Relaxed crystal structures

Mg(VO)2(PO4)2 (P21/c), relaxed in r2SCAN+U:
{"group": "P2_1/c", "cell": {"a": 7.261, "b": 7.32, "c": 7.373, "beta": 119.89}, "sites": [["Mg", "2a", 0, 0, 0], ["V", "4e", 0.7386, 0.2229, 0.5403], ["P", "4e", 0.2509, 0.1214, 0.7487], ["O", "4e", 0.7663, 0.1597, 0.7674], ["O", "4e", 0.7791, 0.0034, 0.0977], ["O", "4e", 0.4418, 0.247, 0.8629], ["O", "4e", 0.2688, 0.0061, 0.5872], ["O", "4e", 0.0552, 0.2509, 0.1423]]}

V2SiB2O10 (C2), relaxed in r2SCAN+U:
{"group": "C2", "cell": {"a": 24.711, "b": 7.196, "c": 4.844, "beta": 100.96}, "sites": [["Si", "2a", 0, 0.02, 0], ["Si", "2b", 0, 0.7623, 0.5], ["B", "4c", 0.0975, 0.2269, 0.0857], ["B", "4c", 0.203, 0.7296, 0.7238], ["V", "4c", 0.1041, 0.4753, 0.5818], ["V", "4c", 0.198, -0.0227, 0.2208], ["O", "4c", 0.0508, 0.1426, 0.1583], ["O", "4c", 0.0214, 0.8865, 0.7727], ["O", "4c", 0.1589, 0.5965, 0.753], ["O", "4c", 0.0505, 0.6285, 0.449], ["O", "4c", 0.0836, 0.3259, 0.8105], ["O", "4c", 0.1217, 0.3643, 0.3024], ["O", "4c", 0.2501, 0.1303, 0.3431], ["O", "4c", 0.1413, 0.0927, 0.057], ["O", "4c", 0.1816, 0.8602, 0.5014], ["O", "4c", 0.2193, 0.8268, 0.9918]]}

Al2GeV2O10 (Cmcm), relaxed in r2SCAN+U:
{"group": "Cmcm", "cell": {"a": 5.474, "b": 40.106, "c": 5.879}, "sites": [["Ge", "4a", 0, 0, 0], ["Ge", "4c", 0, 0.4688, 0.25], ["Al", "8f", 0, 0.1997, 0.0004], ["Al", "8f", 0, 0.4017, 0.0032], ["V", "4c", 0, 0.0718, 0.25], ["V", "4c", 0, 0.2714, 0.25], ["V", "4c", 0, 0.6704, 0.25], ["V", "4c", 0, 0.8717, 0.25], ["O", "8f", 0, 0.0459, 0.0245], ["O", "8f", 0, 0.2464, 0.0272], ["O", "8f", 0, 0.4468, 0.0051], ["O", "8f", 0, 0.6453, 0.0275], ["O", "8f", 0, 0.8469, 0.0265], ["O", "8g", 0.2634, 0.0964, 0.25], ["O", "8g", 0.2712, 0.2963, 0.25], ["O", "8g", 0.2708, 0.4965, 0.25], ["O", "8g", 0.2706, 0.6955, 0.25], ["O", "8g", 0.2692, 0.8969, 0.25]]}

Al2TiV2O10 (P-1), relaxed in r2SCAN+U:
{"group": "P-1", "cell": {"a": 4.937, "b": 11.601, "c": 5.875, "alpha": 82.93, "beta": 89.56, "gamma": 87.67}, "sites": [["Al", "1a", 0, 0, 0], ["Al", "1b", 0, 0, 0.5], ["Al", "2i", 0.5979, 0.3952, 0.4011], ["Ti", "2i", 0.6215, 0.405, 0.888], ["V", "2i", 0.4987, 0.1389, 0.7158], ["V", "2i", 0.1023, 0.2533, 0.1929], ["O", "2i", 0.1067, 0.0977, 0.2278], ["O", "2i", 0.1663, 0.0815, 0.7307], ["O", "2i", 0.676, 0.0927, 0.9494], ["O", "2i", 0.6756, 0.0907, 0.5055], ["O", "2i", 0.9506, 0.3036, 0.9456], ["O", "2i", 0.9253, 0.3063, 0.3989], ["O", "2i", 0.4294, 0.3077, 0.1861], ["O", "2i", 0.4859, 0.2941, 0.6697], ["O", "2i", 0.7029, 0.4895, 0.1305], ["O", "2i", 0.7045, 0.4908, 0.6188]]}

Cr2TiV2O10 (P-1), relaxed in r2SCAN+U:
{"group": "P-1", "cell": {"a": 5, "b": 11.763, "c": 6.011, "alpha": 82.87, "beta": 89.59, "gamma": 87.79}, "sites": [["Cr", "1a", 0, 0, 0], ["Cr", "1b", 0, 0, 0.5], ["Cr", "2i", 0.595, 0.3941, 0.3992], ["Ti", "2i", 0.6127, 0.4041, 0.8887], ["V", "2i", 0.4982, 0.1402, 0.7169], ["V", "2i", 0.0999, 0.2546, 0.1876], ["O", "2i", 0.1089, 0.1011, 0.2249], ["O", "2i", 0.1704, 0.0839, 0.7294], ["O", "2i", 0.6683, 0.0935, 0.9474], ["O", "2i", 0.6688, 0.0937, 0.5074], ["O", "2i", 0.9393, 0.3055, 0.9507], ["O", "2i", 0.9346, 0.3029, 0.3977], ["O", "2i", 0.4257, 0.3073, 0.1719], ["O", "2i", 0.4835, 0.2937, 0.6815], ["O", "2i", 0.7007, 0.4913, 0.1263], ["O", "2i", 0.7076, 0.4903, 0.6257]]}

Cr2TiV2O10 (P21/c), relaxed in r2SCAN+U:
{"group": "P2_1/c", "cell": {"a": 5.975, "b": 4.849, "c": 23.304, "beta": 97.11}, "sites": [["Cr", "2a", 0, 0, 0], ["Cr", "2b", 0.5, 0, 0], ["Cr", "4e", 0.6036, 0.6443, 0.2031], ["Ti", "4e", 0.1135, 0.6489, 0.2079], ["V", "4e", 0.2866, 0.5111, 0.0745], ["V", "4e", 0.8116, 0.13, 0.1273], ["O", "4e", 0.7737, 0.1303, 0.0499], ["O", "4e", 0.271, 0.1754, 0.0434], ["O", "4e", 0.0522, 0.6738, 0.0491], ["O", "4e", 0.4965, 0.6738, 0.0492], ["O", "4e", 0.0476, 0.9638, 0.1507], ["O", "4e", 0.5994, 0.9659, 0.1515], ["O", "4e", 0.8301, 0.4647, 0.1588], ["O", "4e", 0.3238, 0.51, 0.1527], ["O", "4e", 0.8772, 0.8125, 0.2467], ["O", "4e", 0.3689, 0.8145, 0.2449]]}

Cr2TiV2O10 (P21/m), relaxed in r2SCAN+U:
{"group": "P2_1/m", "cell": {"a": 4.874, "b": 5.997, "c": 23.141, "beta": 95.44}, "sites": [["Cr", "2a", 0, 0, 0], ["Cr", "4f", 0.7239, -0.0005, 0.2021], ["Cr", "2e", -0.0007, 0.25, 0.5], ["Ti", "4f", 0.4535, -0.0008, 0.4115], ["V", "2e", 0.5438, 0.75, 0.0732], ["V", "2e", 0.1793, 0.25, 0.1289], ["V", "2e", 0.2682, 0.75, 0.2766], ["V", "2e", 0.909, 0.25, 0.3296], ["O", "2e", 0.1469, 0.25, 0.0512], ["O", "2e", 0.193, 0.75, 0.0434], ["O", "2e", 0.5299, 0.25, 0.1588], ["O", "2e", 0.5761, 0.75, 0.151], ["O", "2e", 0.8742, 0.25, 0.2519], ["O", "2e", 0.9195, 0.75, 0.2456], ["O", "2e", 0.2595, 0.25, 0.3621], ["O", "2e", 0.3035, 0.75, 0.3553], ["O", "2e", 0.6431, 0.25, 0.4475], ["O", "2e", 0.6493, 0.75, 0.4458], ["O", "4f", 0.6955, 0.9723, 0.0485], ["O", "4f", 0.0275, 0.0273, 0.1534], ["O", "4f", 0.4195, 0.9707, 0.2511], ["O", "4f", 0.7559, 0.0277, 0.3531], ["O", "4f", 0.1633, -0.0019, 0.4579]]}

Al2TiV2O10 (P21/m), relaxed in r2SCAN+U:
{"group": "P2_1/m", "cell": {"a": 4.803, "b": 5.853, "c": 22.867, "beta": 95.03}, "sites": [["Al", "2a", 0, 0, 0], ["Al", "4f", 0.7247, 0, 0.2003], ["Al", "2e", 0.0001, 0.25, 0.5003], ["Ti", "4f", 0.4509, -0.0006, 0.4116], ["V", "2e", 0.5425, 0.75, 0.0726], ["V", "2e", 0.181, 0.25, 0.1278], ["V", "2e", 0.2671, 0.75, 0.2744], ["V", "2e", 0.9096, 0.25, 0.3268], ["O", "2e", 0.1431, 0.25, 0.0491], ["O", "2e", 0.1882, 0.75, 0.0418], ["O", "2e", 0.535, 0.25, 0.1586], ["O", "2e", 0.581, 0.75, 0.1514], ["O", "2e", 0.8694, 0.25, 0.2482], ["O", "2e", 0.9153, 0.75, 0.2423], ["O", "2e", 0.263, 0.25, 0.3607], ["O", "2e", 0.3, 0.75, 0.3541], ["O", "2e", 0.6504, 0.25, 0.4477], ["O", "2e", 0.6547, 0.75, 0.4466], ["O", "4f", 0.7, 0.9746, 0.0472], ["O", "4f", 0.0238, 0.0247, 0.1529], ["O", "4f", 0.4247, 0.973, 0.2482], ["O", "4f", 0.7567, 0.0228, 0.3511], ["O", "4f", 0.155, -0.0012, 0.4589]]}

Cr2TiV2O10 (Pm), relaxed in r2SCAN+U:
{"group": "Pm", "cell": {"a": 4.881, "b": 5.983, "c": 23.151, "beta": 95.32}, "sites": [["Cr", "2c", 0, 0.2502, 0], ["Cr", "2c", 0.7213, 0.2507, 0.202], ["Cr", "2c", 0.2787, 0.2495, 0.798], ["Cr", "2c", 0.5426, 0.2506, 0.596], ["Ti", "2c", 0.4545, 0.2506, 0.4111], ["Ti", "1a", 0.0154, 0, 0.5091], ["Ti", "1b", 0.0233, 0.5, 0.5056], ["V", "1b", 0.5429, 0.5, 0.0732], ["V", "1a", 0.457, 0, 0.927], ["V", "1a", 0.1777, 0, 0.129], ["V", "1b", 0.8222, 0.5, 0.8712], ["V", "1b", 0.2647, 0.5, 0.2764], ["V", "1a", 0.7352, 0, 0.7239], ["V", "1a", 0.905, 0, 0.3296], ["V", "1b", 0.0929, 0.5, 0.6705], ["O", "1a", 0.1464, 0, 0.0515], ["O", "1b", 0.8538, 0.5, 0.9491], ["O", "1b", 0.193, 0.5, 0.0437], ["O", "1a", 0.8075, 0, 0.9568], ["O", "1a", 0.528, 0, 0.1589], ["O", "1b", 0.4724, 0.5, 0.8415], ["O", "1b", 0.5743, 0.5, 0.1511], ["O", "1a", 0.426, 0, 0.8495], ["O", "1a", 0.8714, 0, 0.2523], ["O", "1b", 0.1277, 0.5, 0.7482], ["O", "1b", 0.9166, 0.5, 0.2457], ["O", "1a", 0.0844, 0, 0.7548], ["O", "1a", 0.2535, 0, 0.3617], ["O", "1b", 0.7443, 0.5, 0.639], ["O", "1b", 0.299, 0.5, 0.3549], ["O", "1a", 0.7049, 0, 0.6459], ["O", "1a", 0.6334, 0, 0.4472], ["O", "1b", 0.3512, 0.5, 0.5522], ["O", "1b", 0.6397, 0.5, 0.4458], ["O", "1a", 0.3436, 0, 0.5553], ["O", "2c", 0.6952, 0.7226, 0.0487], ["O", "2c", 0.305, 0.7773, 0.9518], ["O", "2c", 0.0255, 0.777, 0.1536], ["O", "2c", 0.9747, 0.7229, 0.8468], ["O", "2c", 0.4169, 0.7212, 0.2511], ["O", "2c", 0.5832, 0.7783, 0.7493], ["O", "2c", 0.7512, 0.7768, 0.3534], ["O", "2c", 0.2474, 0.7247, 0.6475], ["O", "2c", 0.156, 0.7483, 0.4582], ["O", "2c", 0.8483, 0.7506, 0.5423]]}

Cr2TiV2O10 (P42nm), relaxed in r2SCAN+U:
{"group": "P4_2nm", "cell": {"a": 4.525, "c": 14.532}, "sites": [["Ti", "2a", 0, 0, 0], ["V", "2a", 0, 0, 0.1989], ["V", "2a", 0, 0, 0.4023], ["Cr", "2a", 0, 0, 0.6086], ["Cr", "2a", 0, 0, 0.8057], ["O", "4c", 0.3071, 0.3071, 0.0048], ["O", "4c", 0.2905, 0.2905, 0.2107], ["O", "4c", 0.2982, 0.2982, 0.4087], ["O", "4c", 0.3051, 0.3051, 0.614], ["O", "4c", 0.307, 0.307, 0.8131]]}

Cr2TiV2O10 (Pc), relaxed in r2SCAN+U:
{"group": "Pn", "cell": {"a": 4.542, "b": 4.541, "c": 14.559, "beta": 89.67}, "sites": [["Ti", "2a", 0.015, 0.7529, 0], ["V", "2a", -0.0739, 0.7838, 0.2003], ["V", "2a", 0.0177, 0.7333, 0.4047], ["Cr", "2a", -0.0481, 0.7386, 0.6068], ["Cr", "2a", -0.0335, 0.7513, 0.8012], ["O", "2a", 0.2731, 0.0678, -0.0001], ["O", "2a", 0.6598, 0.4509, -0.0011], ["O", "2a", 0.2511, 0.0516, 0.2044], ["O", "2a", 0.6666, 0.4646, 0.2046], ["O", "2a", 0.2667, 0.0418, 0.4044], ["O", "2a", 0.6736, 0.447, 0.403], ["O", "2a", 0.2641, 0.0475, 0.6076], ["O", "2a", 0.6537, 0.4323, 0.6074], ["O", "2a", 0.2758, 0.0605, 0.8022], ["O", "2a", 0.6603, 0.4414, 0.8084]]}
